Relaxed structures: Fm-3m BaO(100) on P21/c TaON(111)

6 cells of BaO(100) on 2 of TaON(111), with [011] along [10-1]; the film is strained by +2.9% and −1.2% in the plane and −0.3% along its normal. The learned potential PET-MAD placed the film on the substrate, for up to three pairs of terminations. DFT then relaxed up to 6 Å on each side of the interface, with the rest of the substrate held and the rest of the film rigid, and the same atoms of each slab alone.

The interface (42 Ba, 56 N, 98 O and 56 Ta atoms), relaxed in r2SCAN+rVV10:
252
Lattice="4.0817 6.5724 0 -10.044 6.5724 0 0 0 51.2" pbc="T T F"
O -1.153 1.252 6.774
O -4.134 7.824 6.774
N -7.026 8.486 6.975
N 0.037 8.486 6.975
O -9.031 6.114 7.101
O -1.968 6.114 7.101
N -5.738 5.186 7.196
N 1.325 5.186 7.196
Ta -3.998 6.147 7.723
Ta 3.065 6.147 7.723
Ta -7.304 6.607 7.689
Ta -0.241 6.607 7.689
Ta 1.749 3.251 7.925
Ta -1.232 9.823 7.925
Ta -2.244 2.42 7.951
Ta -5.225 8.993 7.951
O -0.311 3.184 8.339
N -3.519 4.091 8.266
O -3.292 9.756 8.339
N -6.5 10.664 8.266
N -5.484 7.248 8.812
N 1.579 7.248 8.812
O -8.288 7.982 8.998
O -1.226 7.982 8.998
O -7.597 5.623 9.434
O -0.534 5.623 9.434
N -3.35 6.269 9.656
N 3.713 6.269 9.656
O -5.471 3.898 9.877
O 1.592 3.898 9.877
N -2.194 2.898 10.047
N -5.176 9.471 10.047
Ta -0.428 3.874 10.415
Ta -3.572 4.359 10.396
Ta -3.41 10.447 10.415
Ta -6.553 10.932 10.396
Ta -8.65 6.983 10.702
Ta -1.587 6.983 10.702
Ta -4.776 7.443 10.705
Ta 2.287 7.443 10.705
N -0.013 1.858 11.049
N -2.994 8.431 11.049
O -6.759 7.419 11.231
O 0.303 7.419 11.231
N -1.863 5.051 11.457
N -4.844 11.623 11.457
O -4.64 5.738 11.714
O 2.423 5.738 11.714
O -4.044 3.359 12.145
O -7.025 9.931 12.145
N 0.247 4.057 12.384
N -2.734 10.629 12.384
O -1.926 1.705 12.65
O -4.907 8.277 12.65
N -8.681 7.259 12.805
N -1.618 7.259 12.805
Ta -0.031 2.146 13.151
Ta -6.886 8.227 13.199
Ta 0.177 8.227 13.199
Ta -3.013 8.719 13.151
Ta -5.075 4.742 13.444
Ta 1.988 4.742 13.444
Ta -1.202 5.234 13.396
Ta -4.183 11.806 13.396
N -6.47 6.202 13.789
N 0.593 6.202 13.789
O -3.181 5.183 13.945
O -6.162 11.756 13.945
N 1.71 2.832 14.21
N -1.272 9.404 14.21
O -1.063 3.529 14.45
O -4.044 10.102 14.45
O -0.46 1.133 14.886
O -3.441 7.705 14.886
N -6.213 8.403 15.125
N 0.85 8.403 15.125
O -8.386 6.051 15.391
O -1.323 6.051 15.391
N -5.097 5.033 15.546
N 1.966 5.033 15.546
Ta -3.302 6.001 15.94
Ta -6.491 6.493 15.892
Ta 0.572 6.493 15.892
Ta -6.283 12.574 15.94
Ta -7.662 9.58 16.137
Ta -0.599 9.58 16.137
Ta -1.491 2.516 16.185
Ta -4.472 9.089 16.185
N -2.885 3.976 16.53
N -5.866 10.548 16.53
O 0.403 2.958 16.686
O -2.578 9.53 16.686
N -4.75 7.178 16.951
N 2.313 7.178 16.951
O -7.523 7.876 17.191
O -0.46 7.876 17.191
O -6.919 5.479 17.627
O 0.143 5.479 17.627
N -2.629 6.177 17.866
N -5.61 12.75 17.866
O -4.802 3.826 18.132
O 2.261 3.826 18.132
N -1.513 2.807 18.288
N -4.494 9.38 18.288
Ta -2.907 4.267 18.633
Ta -5.888 10.839 18.633
Ta 0.282 3.775 18.681
Ta -2.699 10.348 18.681
Ta -1.096 0.782 18.878
Ta -7.951 6.863 18.926
Ta -0.888 6.863 18.926
Ta -4.077 7.354 18.878
N 0.699 1.75 19.271
N -2.282 8.322 19.271
O -6.056 7.304 19.427
O 1.007 7.304 19.427
N -1.166 4.952 19.693
N -4.147 11.525 19.693
O -3.939 5.65 19.932
O 3.124 5.65 19.932
O -3.338 3.263 20.357
O -6.323 9.846 20.372
N 0.954 3.963 20.624
N -2.029 10.538 20.61
O -4.202 8.174 20.85
O -1.215 1.597 20.86
N -0.903 7.141 21.027
N -7.975 7.153 21.034
Ta 0.672 2.031 21.387
Ta -6.186 8.143 21.384
Ta 0.886 8.129 21.38
Ta -2.308 8.598 21.361
Ta -4.415 4.639 21.648
Ta -7.555 5.144 21.641
Ta -0.489 5.135 21.645
Ta 2.659 4.637 21.69
N -5.776 6.125 22.005
N 1.294 6.111 22.047
O -2.497 5.093 22.171
O -5.478 11.681 22.206
N -0.541 9.292 22.404
N -7.601 9.305 22.455
O -3.347 9.972 22.637
O -0.374 3.404 22.663
O -2.697 7.59 23.049
O 0.284 1.024 23.091
N -2.488 1.762 23.286
N -5.471 8.339 23.284
O -7.65 5.859 23.734
O -0.606 5.866 23.739
N -4.475 4.906 23.761
N 2.619 4.913 23.839
Ta -2.674 5.774 24.108
Ta -5.74 6.555 24.082
Ta 1.304 6.565 24.123
Ta -5.63 12.366 24.156
Ta -3.982 2.885 24.32
Ta -0.708 2.411 24.416
Ta -3.646 8.958 24.374
Ta -6.915 9.442 24.402
N -2.246 3.861 24.861
N -5.141 10.393 24.865
O 1.039 2.88 24.989
O -1.914 9.452 24.953
N -3.925 7.046 25.106
N 3.131 7.082 25.136
O -6.78 7.749 25.343
O 0.242 7.795 25.32
Ba 0.971 2.823 27.9
Ba -2.383 4.961 27.888
Ba 2.891 6.221 27.929
Ba -5.665 7.302 27.892
Ba -0.52 8.349 27.925
Ba -3.76 10.677 27.859
O -1.733 2.434 28.043
O -5.091 4.605 28.009
O 0.231 5.658 28.05
O -6.524 10.058 27.965
O -8.562 6.685 28.079
O -3.143 8.069 28.099
Ba -1.785 2.34 30.646
O 0.934 2.907 30.627
Ba -5.133 4.549 30.618
O -2.441 5.078 30.571
Ba 0.253 5.616 30.639
O 2.938 6.205 30.631
Ba -8.462 6.749 30.646
O -5.772 7.307 30.607
O -0.394 8.386 30.617
Ba -6.421 10.041 30.615
O -3.75 10.604 30.594
Ba -3.095 7.843 30.651
O -1.782 2.365 33.39
Ba 0.912 2.912 33.39
O -5.13 4.555 33.39
Ba -2.436 5.103 33.39
O 0.259 5.651 33.39
Ba 2.953 6.199 33.39
O -8.478 6.746 33.39
Ba -5.784 7.294 33.39
O -3.089 7.842 33.39
Ba -0.395 8.389 33.39
O -6.437 10.032 33.39
Ba -3.743 10.58 33.39
Ba -1.782 2.365 36.139
O 0.912 2.912 36.139
Ba -5.13 4.555 36.139
O -2.436 5.103 36.139
Ba 0.259 5.651 36.139
O 2.953 6.199 36.139
Ba -8.478 6.746 36.139
O -5.784 7.294 36.139
Ba -3.089 7.842 36.139
O -0.395 8.389 36.139
Ba -6.437 10.032 36.139
O -3.743 10.58 36.139
O -1.782 2.365 38.888
Ba 0.912 2.912 38.888
O -5.13 4.555 38.888
Ba -2.436 5.103 38.888
O 0.259 5.651 38.888
Ba 2.953 6.199 38.888
O -8.478 6.746 38.888
Ba -5.784 7.294 38.888
O -3.089 7.842 38.888
Ba -0.395 8.389 38.888
O -6.437 10.032 38.888
Ba -3.743 10.58 38.888
Ba -1.779 2.369 41.654
O 0.907 2.91 41.713
Ba -5.127 4.56 41.654
O -2.441 5.1 41.713
Ba 0.262 5.656 41.654
O 2.948 6.196 41.713
Ba -8.475 6.751 41.654
O -5.789 7.291 41.713
Ba -3.086 7.847 41.654
O -0.4 8.387 41.713
Ba -6.434 10.037 41.654
O -3.748 10.577 41.713
O -1.781 2.346 44.231
O -5.129 4.536 44.231
O 0.26 5.632 44.231
O -8.477 6.727 44.231
O -3.088 7.823 44.231
O -6.436 10.014 44.231
Ba 0.912 2.911 44.362
Ba -2.436 5.102 44.362
Ba 2.953 6.197 44.362
Ba -5.784 7.293 44.362
Ba -0.395 8.388 44.362
Ba -3.743 10.579 44.362

The strained slab of Fm-3m BaO(100) alone (42 Ba and 42 O atoms), relaxed in r2SCAN+rVV10:
84
Lattice="4.0817 6.5724 0 -10.044 6.5724 0 0 0 30.24" pbc="T T F"
Ba 0.937 2.9 6.908
Ba -2.414 5.083 6.909
Ba 2.98 6.18 6.909
Ba -5.757 7.278 6.909
Ba -0.371 8.368 6.91
Ba -3.718 10.567 6.908
O -1.759 2.354 7.037
O -5.104 4.546 7.037
O 0.286 5.635 7.037
O -8.451 6.73 7.037
O -3.063 7.831 7.038
O -6.414 10.024 7.037
O 0.934 2.908 9.537
O -2.414 5.101 9.539
O 2.975 6.196 9.539
O -5.762 7.293 9.537
O -0.372 8.386 9.539
O -3.721 10.578 9.538
Ba -1.76 2.363 9.616
Ba -5.11 4.552 9.615
Ba 0.28 5.649 9.615
Ba -8.457 6.747 9.614
Ba -3.069 7.839 9.615
Ba -6.414 10.031 9.615
O -1.761 2.371 12.379
Ba 0.933 2.918 12.379
O -5.109 4.561 12.379
Ba -2.415 5.109 12.379
O 0.279 5.657 12.379
Ba 2.974 6.205 12.379
O -8.457 6.752 12.379
Ba -5.763 7.3 12.379
O -3.069 7.848 12.379
Ba -0.374 8.395 12.379
O -6.417 10.039 12.379
Ba -3.722 10.586 12.379
Ba -1.761 2.371 15.128
O 0.933 2.918 15.128
Ba -5.109 4.561 15.128
O -2.415 5.109 15.128
Ba 0.279 5.657 15.128
O 2.974 6.205 15.128
Ba -8.457 6.752 15.128
O -5.763 7.3 15.128
Ba -3.069 7.848 15.128
O -0.374 8.395 15.128
Ba -6.417 10.039 15.128
O -3.722 10.586 15.128
O -1.761 2.371 17.877
Ba 0.933 2.918 17.877
O -5.109 4.561 17.877
Ba -2.415 5.109 17.877
O 0.279 5.657 17.877
Ba 2.974 6.205 17.877
O -8.457 6.752 17.877
Ba -5.763 7.3 17.877
O -3.069 7.848 17.877
Ba -0.374 8.395 17.877
O -6.417 10.039 17.877
Ba -3.722 10.586 17.877
Ba -1.759 2.376 20.642
Ba -5.107 4.566 20.642
Ba 0.282 5.662 20.642
Ba -8.455 6.757 20.642
Ba -3.066 7.853 20.642
Ba -6.414 10.043 20.642
O 0.927 2.916 20.702
O -2.421 5.106 20.702
O 2.968 6.202 20.702
O -5.769 7.297 20.702
O -0.38 8.393 20.702
O -3.728 10.584 20.702
O -1.761 2.352 23.22
O -5.109 4.543 23.22
O 0.28 5.638 23.22
O -8.457 6.733 23.22
O -3.068 7.829 23.22
O -6.416 10.02 23.22
Ba 0.933 2.917 23.351
Ba -2.415 5.108 23.351
Ba 2.974 6.204 23.351
Ba -5.763 7.299 23.351
Ba -0.374 8.394 23.351
Ba -3.722 10.585 23.351
